Relaxed structures: F-43m YPtSb(110) on Pnma La2TiO5(100)

3 cells of YPtSb(110) on 2 of La2TiO5(100), with [1-1-2] along [010]; the film is strained by +0.1% and −2.5% in the plane and +1.3% along its normal. The learned potential PET-MAD placed the film on the substrate, for up to three pairs of terminations. DFT then relaxed up to 6 Å on each side of the interface, with the rest of the substrate held and the rest of the film rigid, and the same atoms of each slab alone.

The interface (32 La, 80 O, 30 Pt, 30 Sb, 16 Ti and 30 Y atoms), relaxed in r2SCAN+rVV10:
218
Lattice="7.8388 0 0 0 11.378 0 0 0 57.6" pbc="T T F"
O 1.032 2.656 6.705
O 4.952 2.656 6.705
O 2.152 6.862 6.707
O 6.072 6.862 6.707
La 1.006 8.632 7.408
La 4.925 8.632 7.408
La 1.021 4.947 7.558
La 4.94 4.947 7.558
Ti 1.013 1.663 8.122
Ti 4.933 1.663 8.122
O 1.003 11.027 8.325
O 4.923 11.027 8.325
O 2.96 1.522 8.707
O 6.88 1.522 8.707
O 2.921 8.739 8.708
O 6.84 8.739 8.708
O 2.931 5.195 8.952
O 6.851 5.195 8.952
O 0.916 7.019 9.169
O 4.835 7.019 9.169
O 0.998 3.172 9.269
O 4.918 3.172 9.269
Ti 2.892 6.992 9.543
Ti 6.811 6.992 9.543
La 2.953 10.841 9.955
La 6.873 10.841 9.955
La 2.953 3.267 10.559
La 6.872 3.267 10.559
O 2.911 7.204 11.289
O 6.83 7.204 11.289
O 0.986 10.202 11.419
O 4.906 10.202 11.419
O 2.939 1.163 11.673
O 6.859 1.163 11.673
O 0.98 3.755 11.989
O 4.899 3.755 11.989
La 0.98 8.131 12.633
La 4.899 8.131 12.633
La 0.98 0.696 13.074
La 4.899 0.696 13.074
Ti 0.98 4.234 13.708
Ti 4.899 4.234 13.708
O 2.939 8.293 13.989
O 6.859 8.293 13.989
O 0.98 6.08 14.075
O 4.899 6.08 14.075
O 2.939 4.272 14.194
O 6.859 4.272 14.194
O 0.98 9.961 14.465
O 4.899 9.961 14.465
O 2.939 0.391 14.584
O 6.859 0.391 14.584
O 0.98 2.604 14.67
O 4.899 2.604 14.67
Ti 2.939 9.923 14.951
Ti 6.859 9.923 14.951
La 2.939 6.385 15.585
La 6.859 6.385 15.585
La 2.939 2.442 16.026
La 6.859 2.442 16.026
O 2.939 9.444 16.67
O 6.859 9.444 16.67
O 0.98 6.853 16.986
O 4.899 6.853 16.986
O 2.939 4.526 17.171
O 6.859 4.526 17.171
O 0.98 1.934 17.487
O 4.899 1.934 17.487
La 0.98 8.936 18.131
La 4.899 8.936 18.131
La 0.98 4.993 18.572
La 4.899 4.993 18.572
Ti 0.98 1.455 19.206
Ti 4.899 1.455 19.206
O 2.939 8.774 19.487
O 6.859 8.774 19.487
O 0.98 10.988 19.573
O 4.899 10.988 19.573
O 2.939 1.417 19.692
O 6.859 1.417 19.692
O 0.98 7.106 19.963
O 4.899 7.106 19.963
O 2.939 5.298 20.082
O 6.859 5.298 20.082
O 0.98 3.085 20.168
O 4.899 3.085 20.168
Ti 2.939 7.144 20.449
Ti 6.859 7.144 20.449
La 2.939 10.682 21.083
La 6.859 10.682 21.083
La 2.939 3.247 21.524
La 6.859 3.247 21.524
O 2.939 7.623 22.168
O 6.859 7.623 22.168
O 0.974 10.204 22.463
O 4.906 10.201 22.517
O 2.947 1.13 22.64
O 6.859 1.163 22.613
O 1.05 3.636 23.003
O 4.827 3.557 23.009
La 0.965 8.159 23.675
La 4.958 8.209 23.766
La 1.005 0.743 23.962
La 4.888 0.696 24.028
Ti 4.963 4.138 24.681
Ti 0.874 4.202 24.687
O 6.845 4.303 24.771
O 4.895 6.034 25.012
O 0.93 6.05 25.14
O 2.94 8.304 25.08
O 6.876 0.327 25.32
O 2.942 4.232 25.272
O 6.912 8.352 25.293
O 1.072 10.018 25.319
O 4.84 10.019 25.569
O 2.9 0.434 25.655
O 4.993 2.542 25.673
O 0.853 2.597 25.679
Ti 3.066 9.96 26.099
Ti 7.232 10.098 26.089
La 2.96 6.354 26.377
La 6.699 6.256 26.669
La 2.913 2.442 26.846
La 6.898 1.98 27.127
O 6.445 4.202 27.663
O 4.713 6.921 27.708
O 7.741 10.84 27.679
O 2.827 9.538 27.847
Y 1.477 11.16 29.288
Y 3.946 7.927 29.392
Pt 1.385 2.548 29.459
Sb 1.538 5.83 29.524
Sb 4.205 2.023 29.734
Y 6.821 4.036 29.751
Sb 6.596 9.543 29.847
Pt 6.832 6.943 29.894
Pt 4.282 10.705 29.945
Y 2.734 3.927 31.884
Sb 0.267 2.01 31.981
Sb 5.413 5.868 31.995
Pt 2.899 6.817 31.969
Sb 2.866 9.655 32.015
Pt 0.276 10.559 31.963
Y 5.497 0.251 32.105
Pt 5.42 3.082 32.079
Y 0.287 7.735 32.05
Y 1.518 0.17 34.35
Sb 4.162 2.056 34.35
Pt 1.544 3.009 34.349
Y 6.744 3.963 34.35
Sb 1.549 5.849 34.35
Pt 6.77 6.802 34.349
Y 4.131 7.756 34.35
Sb 6.774 9.641 34.35
Pt 4.157 10.594 34.349
Y 5.437 0.17 36.7
Sb 0.242 2.056 36.7
Pt 5.464 3.009 36.699
Y 2.825 3.963 36.7
Sb 5.468 5.849 36.7
Pt 2.851 6.802 36.699
Y 0.212 7.756 36.7
Sb 2.855 9.641 36.7
Pt 0.238 10.594 36.699
Pt 1.544 3.009 39.05
Pt 6.77 6.802 39.05
Pt 4.157 10.594 39.05
Y 1.518 0.17 39.051
Sb 4.162 2.056 39.051
Y 6.744 3.963 39.051
Sb 1.549 5.849 39.051
Y 4.131 7.756 39.051
Sb 6.774 9.641 39.051
Y 5.437 0.17 41.401
Sb 0.242 2.056 41.401
Pt 5.464 3.009 41.4
Y 2.825 3.963 41.401
Sb 5.468 5.849 41.401
Pt 2.851 6.802 41.4
Y 0.212 7.756 41.401
Sb 2.855 9.641 41.401
Pt 0.238 10.594 41.4
Y 1.518 0.17 43.752
Sb 4.162 2.056 43.752
Pt 1.544 3.009 43.751
Y 6.744 3.963 43.752
Sb 1.549 5.849 43.752
Pt 6.77 6.802 43.751
Y 4.131 7.756 43.752
Sb 6.774 9.641 43.752
Pt 4.157 10.594 43.751
Y 5.437 0.17 46.102
Sb 0.242 2.056 46.102
Pt 5.464 3.009 46.101
Y 2.825 3.963 46.102
Sb 5.468 5.849 46.102
Pt 2.851 6.802 46.101
Y 0.212 7.756 46.102
Sb 2.855 9.641 46.102
Pt 0.238 10.594 46.101
Y 1.534 0.185 48.437
Sb 4.154 2.047 48.443
Y 6.76 3.978 48.437
Sb 1.541 5.84 48.443
Y 4.147 7.771 48.437
Sb 6.767 9.633 48.443
Pt 1.572 3.031 48.463
Pt 6.798 6.824 48.463
Pt 4.185 10.616 48.463
Pt 5.5 3.038 50.61
Pt 2.888 6.831 50.61
Pt 0.275 10.623 50.61
Y 5.433 0.165 50.802
Y 2.82 3.957 50.802
Y 0.207 7.75 50.802
Sb 0.251 2.042 50.899
Sb 5.477 5.835 50.899
Sb 2.864 9.627 50.899

The strained slab of F-43m YPtSb(110) alone (30 Pt, 30 Sb and 30 Y atoms), relaxed in r2SCAN+rVV10:
90
Lattice="7.8388 0 0 0 11.378 0 0 0 34.56" pbc="T T F"
Sb 4.169 1.955 6.584
Sb 1.556 5.748 6.584
Sb 6.782 9.54 6.584
Y 1.5 0.058 6.73
Y 6.726 3.85 6.73
Y 4.113 7.643 6.73
Pt 1.532 2.893 6.93
Pt 6.758 6.686 6.93
Pt 4.145 10.478 6.93
Y 5.411 0.086 9.051
Sb 0.19 1.941 9.057
Pt 5.475 2.953 9.072
Y 2.798 3.878 9.051
Sb 5.416 5.734 9.057
Pt 2.862 6.746 9.072
Y 0.185 7.671 9.051
Sb 2.803 9.527 9.057
Pt 0.249 10.538 9.072
Y 1.491 0.077 11.407
Sb 4.135 1.962 11.407
Pt 1.518 2.916 11.406
Y 6.717 3.87 11.407
Sb 1.522 5.755 11.407
Pt 6.743 6.708 11.406
Y 4.104 7.662 11.407
Sb 6.747 9.548 11.407
Pt 4.13 10.501 11.406
Y 5.41 0.077 13.758
Sb 0.215 1.962 13.758
Pt 5.437 2.916 13.756
Y 2.797 3.87 13.758
Sb 5.441 5.755 13.758
Pt 2.824 6.708 13.756
Y 0.184 7.662 13.758
Sb 2.828 9.548 13.758
Pt 0.211 10.501 13.756
Y 1.491 0.077 16.108
Sb 4.135 1.962 16.108
Pt 1.518 2.916 16.107
Y 6.717 3.87 16.108
Sb 1.522 5.755 16.108
Pt 6.743 6.708 16.107
Y 4.104 7.662 16.108
Sb 6.747 9.548 16.108
Pt 4.13 10.501 16.107
Y 5.41 0.077 18.459
Sb 0.215 1.962 18.459
Pt 5.437 2.916 18.457
Y 2.797 3.87 18.459
Sb 5.441 5.755 18.459
Pt 2.824 6.708 18.457
Y 0.184 7.662 18.459
Sb 2.828 9.548 18.459
Pt 0.211 10.501 18.457
Y 1.491 0.077 20.809
Sb 4.135 1.962 20.809
Pt 1.518 2.916 20.808
Y 6.717 3.87 20.809
Sb 1.522 5.755 20.809
Pt 6.743 6.708 20.808
Y 4.104 7.662 20.809
Sb 6.747 9.548 20.809
Pt 4.13 10.501 20.808
Y 5.41 0.077 23.159
Sb 0.215 1.962 23.159
Pt 5.437 2.916 23.158
Y 2.797 3.87 23.159
Sb 5.441 5.755 23.159
Pt 2.824 6.708 23.158
Y 0.184 7.662 23.159
Sb 2.828 9.548 23.159
Pt 0.211 10.501 23.158
Y 1.507 0.092 25.494
Sb 4.127 1.954 25.5
Pt 1.545 2.938 25.521
Y 6.733 3.885 25.494
Sb 1.514 5.747 25.5
Pt 6.771 6.73 25.521
Y 4.12 7.677 25.494
Sb 6.74 9.539 25.5
Pt 4.158 10.523 25.521
Pt 5.473 2.945 27.667
Pt 2.861 6.737 27.667
Pt 0.248 10.53 27.667
Y 5.405 0.071 27.859
Y 2.793 3.864 27.859
Y 0.18 7.657 27.859
Sb 0.224 1.949 27.956
Sb 5.45 5.741 27.956
Sb 2.837 9.534 27.956
